Relaxed crystal structures

TiGaSn (Pmmm), relaxed in r2SCAN:
{"group": "Pmmm", "cell": {"a": 2.931, "b": 4.535, "c": 4.851}, "sites": [["Ti", "1a", 0, 0, 0], ["Ga", "1f", 0.5, 0.5, 0], ["Sn", "1d", 0.5, 0, 0.5]]}

TiGaSn (Cmcm), relaxed in r2SCAN:
{"group": "Cmcm", "cell": {"a": 3.861, "b": 14.527, "c": 3.948}, "sites": [["Ti", "4c", 0, 0.1016, 0.25], ["Ga", "4c", 0, 0.7527, 0.25], ["Sn", "4c", 0, 0.4248, 0.25]]}

TiGaSn (Fddd), relaxed in r2SCAN:
{"group": "Fddd", "origin": 2, "cell": {"a": 5.63, "b": 9.784, "c": 18.055}, "sites": [["Ti", "16g", 0.125, 0.125, 0.4965], ["Sn", "16g", 0.125, 0.125, 0.0306], ["Ga", "16f", 0.125, 0.4721, 0.125]]}

TiGaSn (P4/mmm), relaxed in r2SCAN:
{"group": "P4/mmm", "cell": {"a": 4.021, "c": 98.476}, "sites": [["Ti", "2f", 0, 0.5, 0], ["Ti", "4i", 0, 0.5, 0.0395], ["Ti", "4i", 0, 0.5, 0.079], ["Ti", "4i", 0, 0.5, 0.1185], ["Ti", "4i", 0, 0.5, 0.158], ["Ti", "4i", 0, 0.5, 0.1976], ["Ti", "4i", 0, 0.5, 0.2369], ["Ga", "2g", 0, 0, 0.0197], ["Ga", "2h", 0.5, 0.5, 0.0198], ["Ga", "2g", 0, 0, 0.0593], ["Ga", "2h", 0.5, 0.5, 0.0593], ["Ga", "2g", 0, 0, 0.0988], ["Ga", "2h", 0.5, 0.5, 0.0988], ["Ga", "2g", 0, 0, 0.1383], ["Ga", "2h", 0.5, 0.5, 0.1383], ["Ga", "2g", 0, 0, 0.1778], ["Ga", "2h", 0.5, 0.5, 0.1778], ["Ga", "2g", 0, 0, 0.2172], ["Ga", "2h", 0.5, 0.5, 0.2171], ["Ga", "2h", 0.5, 0.5, 0.255], ["Sn", "2g", 0, 0, 0.2592], ["Sn", "2g", 0, 0, 0.2881], ["Sn", "2h", 0.5, 0.5, 0.2953], ["Sn", "2h", 0.5, 0.5, 0.3246], ["Sn", "2g", 0, 0, 0.3333], ["Sn", "2g", 0, 0, 0.3623], ["Sn", "2h", 0.5, 0.5, 0.3712], ["Sn", "2h", 0.5, 0.5, 0.4002], ["Sn", "2g", 0, 0, 0.4093], ["Sn", "2g", 0, 0, 0.4383], ["Sn", "2h", 0.5, 0.5, 0.4474], ["Sn", "2h", 0.5, 0.5, 0.4764], ["Sn", "2g", 0, 0, 0.4855]]}

TiGaSn (P1), relaxed in r2SCAN:
{"group": "P1", "cell": {"a": 6.336, "b": 6.327, "c": 36.604, "alpha": 91.33, "beta": 86.05, "gamma": 89.84}, "sites": [["Ga", "1a", 0, 0, 0], ["Ti", "1a", 0.1945, 0.3756, 0.0006], ["Ti", "1a", 0.3756, 0.805, 0.0004], ["Ti", "1a", 0.624, 0.1948, 0.0005], ["Ti", "1a", 0.8051, 0.6247, 0.0005], ["Ga", "1a", 0.4789, 0.5079, 0.0535], ["Ga", "1a", 0.6708, 0.9063, 0.0551], ["Ga", "1a", 0.8773, 0.3148, 0.055], ["Ga", "1a", 0.0789, 0.7007, 0.0552], ["Ga", "1a", 0.2853, 0.1072, 0.0551], ["Ti", "1a", 0.9566, 0.0151, 0.1098], ["Ti", "1a", 0.1583, 0.4081, 0.1082], ["Ti", "1a", 0.3509, 0.8136, 0.1089], ["Ti", "1a", 0.5633, 0.2163, 0.1082], ["Ti", "1a", 0.7553, 0.6203, 0.1086], ["Ga", "1a", 0.4352, 0.5187, 0.1615], ["Ga", "1a", 0.6349, 0.9242, 0.1613], ["Ga", "1a", 0.8363, 0.3209, 0.1614], ["Ga", "1a", 0.0352, 0.7184, 0.1611], ["Ga", "1a", 0.2373, 0.1261, 0.1614], ["Ti", "1a", 0.9133, 0.0264, 0.2144], ["Ti", "1a", 0.1125, 0.4299, 0.2147], ["Ti", "1a", 0.3144, 0.8303, 0.2118], ["Ti", "1a", 0.5157, 0.2309, 0.215], ["Ti", "1a", 0.7193, 0.6245, 0.2127], ["Ga", "1a", 0.2006, 0.1543, 0.2661], ["Sn", "1a", 0.7551, 0.3481, 0.2789], ["Sn", "1a", 0.5749, 0.9074, 0.2718], ["Sn", "1a", 0.0413, 0.7394, 0.2747], ["Sn", "1a", 1.0283, 0.1595, 0.3343], ["Sn", "1a", 0.5517, 0.6499, 0.3348], ["Sn", "1a", 0.2416, 0.4404, 0.3806], ["Sn", "1a", 0.7659, 0.9183, 0.3829], ["Sn", "1a", 0.4957, 0.1996, 0.4255], ["Sn", "1a", 1.0025, 0.6986, 0.4316], ["Sn", "1a", 0.7245, 0.4457, 0.4749], ["Sn", "1a", 0.2407, 0.9612, 0.4753], ["Sn", "1a", 0.9611, 0.2063, 0.5216], ["Sn", "1a", 0.462, 0.7084, 0.5218], ["Sn", "1a", 0.1878, 0.4684, 0.5681], ["Sn", "1a", 0.6966, 0.9605, 0.5688], ["Sn", "1a", 0.4317, 0.2294, 0.614], ["Sn", "1a", 0.9057, 0.703, 0.6168], ["Sn", "1a", 0.64, 0.4691, 0.6698], ["Sn", "1a", 0.1549, 0.9772, 0.6629], ["Sn", "1a", 0.4253, 0.1036, 0.7261], ["Sn", "1a", 0.9498, 0.2806, 0.7217], ["Sn", "1a", 0.7945, 0.8237, 0.7262], ["Sn", "1a", 0.268, 0.6456, 0.722], ["Ti", "1a", 0.0857, 0.9702, 0.7835], ["Ti", "1a", 0.2832, 0.3644, 0.7863], ["Ti", "1a", 0.476, 0.7719, 0.7874], ["Ti", "1a", 0.6938, 0.1704, 0.7874], ["Ti", "1a", 0.8868, 0.5777, 0.7867], ["Ga", "1a", 0.5638, 0.4781, 0.8394], ["Ga", "1a", 0.7616, 0.8778, 0.8385], ["Ga", "1a", 0.9657, 0.2819, 0.8384], ["Ga", "1a", 0.1635, 0.674, 0.8384], ["Ga", "1a", 0.3664, 0.0786, 0.8384], ["Ga", "1a", 0.0422, 0.9856, 0.8939], ["Ti", "1a", 0.2375, 0.3619, 0.8921], ["Ti", "1a", 0.4193, 0.7905, 0.892], ["Ti", "1a", 0.6665, 0.1804, 0.892], ["Ti", "1a", 0.8484, 0.6088, 0.8921], ["Ga", "1a", 0.5213, 0.4926, 0.9465], ["Ga", "1a", 0.7019, 0.8873, 0.9464], ["Ga", "1a", 0.9159, 0.3122, 0.9465], ["Ga", "1a", 0.1266, 0.6733, 0.9464], ["Ga", "1a", 0.3407, 0.0984, 0.9464]]}

TiGaSn (P1), relaxed in r2SCAN:
{"group": "P1", "cell": {"a": 6.357, "b": 6.392, "c": 40.211, "alpha": 92.27, "beta": 87.75, "gamma": 89.91}, "sites": [["Ti", "1a", 0, 0, 0], ["Ti", "1a", 0.1999, 0.3997, 0], ["Ti", "1a", 0.4, 0.7998, -0.0001], ["Ti", "1a", 0.6, 0.2001, -0.0001], ["Ti", "1a", 0.8002, 0.6002, 0], ["Ga", "1a", 0.488, 0.5121, 0.0483], ["Ga", "1a", 0.6879, 0.9121, 0.0483], ["Ga", "1a", 0.888, 0.3119, 0.0483], ["Ga", "1a", 0.0879, 0.7122, 0.0483], ["Ga", "1a", 0.288, 0.112, 0.0483], ["Ti", "1a", 0.9759, 0.0242, 0.097], ["Ti", "1a", 0.176, 0.4236, 0.0969], ["Ti", "1a", 0.3762, 0.8239, 0.0967], ["Ti", "1a", 0.5756, 0.2244, 0.0967], ["Ti", "1a", 0.7757, 0.6248, 0.0969], ["Ga", "1a", 0.4639, 0.5361, 0.1447], ["Ga", "1a", 0.6614, 0.9383, 0.1448], ["Ga", "1a", 0.8623, 0.3358, 0.1443], ["Ga", "1a", 0.0658, 0.7363, 0.1443], ["Ga", "1a", 0.2665, 0.1341, 0.1448], ["Ti", "1a", 0.9523, 0.048, 0.1918], ["Ti", "1a", 0.154, 0.4471, 0.1918], ["Ti", "1a", 0.3543, 0.8458, 0.1935], ["Ti", "1a", 0.5493, 0.2509, 0.1935], ["Ti", "1a", 0.7505, 0.6487, 0.1917], ["Ga", "1a", 0.8401, 0.3753, 0.2373], ["Ga", "1a", 0.0416, 0.7434, 0.2373], ["Sn", "1a", 0.437, 0.5631, 0.2528], ["Sn", "1a", 0.2167, 0.1564, 0.2465], ["Sn", "1a", 0.6604, 0.9668, 0.2464], ["Sn", "1a", 0.091, 0.2274, 0.3149], ["Sn", "1a", 0.7519, 0.9302, 0.3148], ["Sn", "1a", 0.4102, 0.0858, 0.3555], ["Sn", "1a", 0.9152, 0.589, 0.3489], ["Sn", "1a", 0.6442, 0.3717, 0.3937], ["Sn", "1a", 0.1566, 0.827, 0.3953], ["Sn", "1a", 0.8898, 0.114, 0.4331], ["Sn", "1a", 0.3915, 0.6056, 0.44], ["Sn", "1a", 0.1229, 0.3589, 0.479], ["Sn", "1a", 0.6355, 0.8827, 0.4778], ["Sn", "1a", 0.8758, 0.6431, 0.5198], ["Sn", "1a", 0.3624, 0.1193, 0.5212], ["Sn", "1a", 0.1083, 0.8879, 0.5658], ["Sn", "1a", 0.6071, 0.3963, 0.5588], ["Sn", "1a", 0.3553, 0.6308, 0.6052], ["Sn", "1a", 0.841, 0.1745, 0.6036], ["Sn", "1a", 0.5878, 0.9166, 0.6436], ["Sn", "1a", 0.0837, 0.4128, 0.6498], ["Sn", "1a", 0.9072, 0.7729, 0.6843], ["Sn", "1a", 0.2458, 0.073, 0.6845], ["Sn", "1a", 0.7763, 0.8257, 0.7524], ["Sn", "1a", 0.3469, 0.0504, 0.7525], ["Ga", "1a", 0.5591, 0.4405, 0.762], ["Ga", "1a", 0.1657, 0.6216, 0.7621], ["Ga", "1a", 0.9528, 0.2595, 0.762], ["Ti", "1a", 0.0481, 0.9516, 0.8064], ["Ti", "1a", 0.2485, 0.3516, 0.8085], ["Ti", "1a", 0.4492, 0.7521, 0.806], ["Ti", "1a", 0.6474, 0.151, 0.8059], ["Ti", "1a", 0.8468, 0.5527, 0.8085], ["Ga", "1a", 0.536, 0.4639, 0.8556], ["Ga", "1a", 0.7344, 0.8666, 0.855], ["Ga", "1a", 0.9335, 0.2612, 0.8555], ["Ga", "1a", 0.1383, 0.6667, 0.8555], ["Ga", "1a", 0.3378, 0.0609, 0.855], ["Ti", "1a", 0.0241, 0.9758, 0.9032], ["Ti", "1a", 0.224, 0.3751, 0.9031], ["Ti", "1a", 0.4244, 0.7761, 0.9035], ["Ti", "1a", 0.6236, 0.1757, 0.9035], ["Ti", "1a", 0.8242, 0.5764, 0.9031], ["Ga", "1a", 0.512, 0.4879, 0.9516], ["Ga", "1a", 0.7124, 0.8879, 0.9517], ["Ga", "1a", 0.9124, 0.2881, 0.9517], ["Ga", "1a", 0.1117, 0.6878, 0.9517], ["Ga", "1a", 0.3116, 0.088, 0.9517]]}

TiGaSn (Cmmm), relaxed in r2SCAN:
{"group": "Cmmm", "cell": {"a": 14.177, "b": 4.001, "c": 3.929}, "sites": [["Ti", "4g", 0.3685, 0, 0], ["Sn", "4h", 0.1728, 0, 0.5], ["Ga", "2c", 0.5, 0, 0.5], ["Ga", "2a", 0, 0, 0]]}

TiGaSn (P4/mmm), relaxed in r2SCAN:
{"group": "P4/mmm", "cell": {"a": 3.986, "c": 99.476}, "sites": [["Ga", "2f", 0, 0.5, 0], ["Ga", "4i", 0, 0.5, 0.0395], ["Ga", "4i", 0, 0.5, 0.079], ["Ga", "4i", 0, 0.5, 0.1184], ["Ga", "4i", 0, 0.5, 0.1579], ["Ga", "4i", 0, 0.5, 0.1973], ["Ga", "4i", 0, 0.5, 0.2367], ["Ti", "2g", 0, 0, 0.0198], ["Ti", "2g", 0, 0, 0.0592], ["Ti", "2g", 0, 0, 0.0987], ["Ti", "2g", 0, 0, 0.1382], ["Ti", "2g", 0, 0, 0.1774], ["Ti", "2g", 0, 0, 0.2181], ["Ti", "2g", 0, 0, 0.2558], ["Ti", "2h", 0.5, 0.5, 0.0197], ["Ti", "2h", 0.5, 0.5, 0.0592], ["Ti", "2h", 0.5, 0.5, 0.0987], ["Ti", "2h", 0.5, 0.5, 0.1382], ["Ti", "2h", 0.5, 0.5, 0.1779], ["Ti", "2h", 0.5, 0.5, 0.2163], ["Sn", "2h", 0.5, 0.5, 0.2627], ["Sn", "2g", 0, 0, 0.2844], ["Sn", "2h", 0.5, 0.5, 0.2967], ["Sn", "2h", 0.5, 0.5, 0.3255], ["Sn", "2g", 0, 0, 0.3343], ["Sn", "2g", 0, 0, 0.3631], ["Sn", "2h", 0.5, 0.5, 0.372], ["Sn", "2h", 0.5, 0.5, 0.4007], ["Sn", "2g", 0, 0, 0.4099], ["Sn", "2g", 0, 0, 0.4386], ["Sn", "2h", 0.5, 0.5, 0.4478], ["Sn", "2h", 0.5, 0.5, 0.4765], ["Sn", "2g", 0, 0, 0.4856]]}

TiGaSn (I4/mmm), relaxed in r2SCAN:
{"group": "I4/mmm", "cell": {"a": 4.051, "c": 14.016}, "sites": [["Ga", "4c", 0, 0.5, 0], ["Ti", "4e", 0, 0, 0.1199], ["Sn", "4e", 0, 0, 0.3263]]}

TiGaSn (I4/mmm), relaxed in r2SCAN:
{"group": "I4/mmm", "cell": {"a": 3.981, "c": 191.759}, "sites": [["Ga", "4c", 0, 0.5, 0], ["Ga", "8g", 0, 0.5, 0.0205], ["Ga", "8g", 0, 0.5, 0.041], ["Ga", "8g", 0, 0.5, 0.0614], ["Ga", "8g", 0, 0.5, 0.0819], ["Ga", "8g", 0, 0.5, 0.1023], ["Ga", "8g", 0, 0.5, 0.1228], ["Ti", "4e", 0, 0, 0.0102], ["Ti", "4e", 0, 0, 0.0307], ["Ti", "4e", 0, 0, 0.0512], ["Ti", "4e", 0, 0, 0.0717], ["Ti", "4e", 0, 0, 0.092], ["Ti", "4e", 0, 0, 0.1131], ["Ti", "4e", 0, 0, 0.1328], ["Ti", "4e", 0, 0, 0.4898], ["Ti", "4e", 0, 0, 0.4693], ["Ti", "4e", 0, 0, 0.4488], ["Ti", "4e", 0, 0, 0.4284], ["Ti", "4e", 0, 0, 0.4077], ["Ti", "4e", 0, 0, 0.3878], ["Sn", "4e", 0, 0, 0.364], ["Sn", "4e", 0, 0, 0.1476], ["Sn", "4e", 0, 0, 0.1644], ["Sn", "4e", 0, 0, 0.1837], ["Sn", "4e", 0, 0, 0.2002], ["Sn", "4e", 0, 0, 0.22], ["Sn", "4e", 0, 0, 0.2366], ["Sn", "4e", 0, 0, 0.3456], ["Sn", "4e", 0, 0, 0.3294], ["Sn", "4e", 0, 0, 0.3095], ["Sn", "4e", 0, 0, 0.2929], ["Sn", "4e", 0, 0, 0.2731], ["Sn", "4e", 0, 0, 0.2565]]}

TiGaSn (P2), relaxed in r2SCAN:
{"group": "P2", "cell": {"a": 4.812, "b": 46.668, "c": 6.825, "beta": 90.41}, "sites": [["Ti", "1a", 0, 0, 0], ["Ti", "1a", 0, 0.0595, 0], ["Ti", "1a", 0, 0.1197, 0], ["Ti", "1a", 0, 0.7013, 0], ["Ti", "1a", 0, 0.7622, 0], ["Ti", "1a", 0, 0.8227, 0], ["Ti", "1a", 0, 0.9385, 0], ["Ti", "2e", 0.3025, 0.8806, 0.6715], ["Ti", "2e", 0.3217, 0.1221, 0.6567], ["Ti", "2e", 0.3215, 0.6988, 0.6591], ["Ti", "2e", 0.3332, 0.0606, 0.6655], ["Ti", "2e", 0.3341, 0.7603, 0.6663], ["Ti", "2e", 0.3345, 0.0009, 0.6676], ["Ti", "2e", 0.3372, 0.8202, 0.6717], ["Ti", "2e", 0.3384, 0.9409, 0.6718], ["Ga", "1a", 0, 0.8806, 0], ["Ga", "1c", 0.5, 0.0302, 0], ["Ga", "1c", 0.5, 0.09, 0], ["Ga", "1c", 0.5, 0.6753, 0], ["Ga", "1c", 0.5, 0.7313, 0], ["Ga", "1c", 0.5, 0.7909, 0], ["Ga", "1c", 0.5, 0.851, 0], ["Ga", "1c", 0.5, 0.9103, 0], ["Ga", "1c", 0.5, 0.9705, 0], ["Ga", "2e", 0.1642, 0.9705, 0.3346], ["Ga", "2e", 0.1647, 0.7906, 0.3351], ["Ga", "2e", 0.1662, 0.0307, 0.3335], ["Ga", "2e", 0.1672, 0.7309, 0.3325], ["Ga", "2e", 0.1681, 0.0905, 0.333], ["Ga", "2e", 0.1784, 0.8503, 0.3375], ["Ga", "2e", 0.1781, 0.911, 0.3374], ["Sn", "1c", 0.5, 0.1506, 0], ["Sn", "2e", 0.1688, 0.161, 0.3256], ["Sn", "2e", 0.1786, 0.6616, 0.3135], ["Sn", "2e", 0.2441, 0.2167, 0.1266], ["Sn", "2e", 0.2468, 0.6064, 0.1234], ["Sn", "2e", 0.2494, 0.3631, 0.3792], ["Sn", "2e", 0.2493, 0.4605, 0.3791], ["Sn", "2e", 0.2503, 0.266, 0.3805], ["Sn", "2e", 0.2501, 0.5576, 0.3804], ["Sn", "2e", 0.2506, 0.3144, 0.1203], ["Sn", "2e", 0.2506, 0.4118, 0.1209], ["Sn", "2e", 0.2506, 0.5092, 0.1204]]}

TiGaSn (P4/nmm), relaxed in r2SCAN:
{"group": "P4/nmm", "origin": 2, "cell": {"a": 4.17, "c": 6.624}, "sites": [["Ti", "2a", 0.75, 0.25, 0], ["Ga", "2c", 0.25, 0.25, 0.2799], ["Sn", "2c", 0.25, 0.25, 0.6888]]}

TiGaSn (Cmmm), no spin, relaxed in r2SCAN:
{"group": "Cmmm", "cell": {"a": 14.259, "b": 4.122, "c": 4.135}, "sites": [["Ga", "4g", 0.3787, 0, 0], ["Sn", "4h", 0.1553, 0, 0.5], ["Ti", "2c", 0.5, 0, 0.5], ["Ti", "2a", 0, 0, 0]]}
